Relaxed surfaces of RbAg2Se2 (P4/mmm)

Miller indices refer to the conventional cell with roughly a = 4.5 Å, c = 12.4 Å. A slab's termination, or an adsorbate's site, needn't be the most stable one. Unless it was free, the lattice is the bulk crystal's, which may come from another functional.

A (001) slab with CO2H added as an adsorbate (8 Ag, 1 C, 1 H, 2 O, 4 Rb and 8 Se atoms), relaxed in r2SCAN with the first 11 atoms held:
24
Lattice="6.4829 0 0 0 6.4829 0 0 0 28.4572" pbc="T T F"
Rb 3.241 0 7.291
Se 0 0 8.668
Se 3.241 3.241 8.668
Ag 1.533 1.709 9.975
Ag 4.95 1.709 9.975
Ag 1.533 4.774 9.975
Ag 4.95 4.774 9.975
Se 3.241 0 11.607
Se 0 3.241 11.813
Rb 0 0 12.979
Rb 3.241 3.241 12.979
Se 3.223 6.447 14.59
Se 6.481 3.17 14.69
Ag 5.021 1.283 15.982
Ag 1.51 1.347 16.066
Ag 1.453 4.932 16.14
Ag 4.95 4.856 16.131
Se 3.212 3.384 17.591
Se 6.441 6.475 17.803
H 4.395 5.591 18.733
Rb 6.369 3.068 19.262
C 3.068 4.299 19.321
O 3.875 5.338 19.532
O 2.328 3.916 20.196

A (001) slab (8 Ag, 4 Rb and 8 Se atoms), relaxed in r2SCAN with the first 11 atoms held:
20
Lattice="6.4829 0 0 0 6.4829 0 0 0 28.4572" pbc="T T F"
Rb 3.241 0 7.291
Se 0 0 8.668
Se 3.241 3.241 8.668
Ag 1.533 1.709 9.975
Ag 4.95 1.709 9.975
Ag 1.533 4.774 9.975
Ag 4.95 4.774 9.975
Se 3.241 0 11.607
Se 0 3.241 11.813
Rb 0 0 12.979
Rb 3.241 3.241 12.979
Se 3.242 6.481 14.14
Se 0.006 3.25 14.345
Ag 1.715 1.53 15.977
Ag 4.78 1.539 15.958
Ag 1.718 4.958 16.011
Ag 4.767 4.957 15.993
Se 6.48 0.006 17.293
Se 3.245 3.234 17.297
Rb 6.479 3.235 18.668

A (001) slab with CO2H added as an adsorbate (8 Ag, 1 C, 1 H, 2 O, 4 Rb and 8 Se atoms), relaxed in r2SCAN with the first 11 atoms held:
24
Lattice="6.4829 0 0 0 6.4829 0 0 0 28.4572" pbc="T T F"
Rb 3.241 0 7.291
Se 0 0 8.668
Se 3.241 3.241 8.668
Ag 1.533 1.709 9.975
Ag 4.95 1.709 9.975
Ag 1.533 4.774 9.975
Ag 4.95 4.774 9.975
Se 3.241 0 11.607
Se 0 3.241 11.813
Rb 0 0 12.979
Rb 3.241 3.241 12.979
Se 3.264 6.438 14.051
Se 0.07 3.265 14.247
Ag 1.797 1.605 15.723
Ag 4.828 4.662 15.89
Se 6.31 0.146 16.625
Ag 1.612 4.881 16.719
Se 3.304 3.101 17.198
Ag 3.808 0.357 17.525
Rb 0.46 2.057 19.35
O 2.661 0.287 19.548
O 4.764 0.699 20.209
C 3.563 0.468 20.42
H 3.222 0.412 21.475
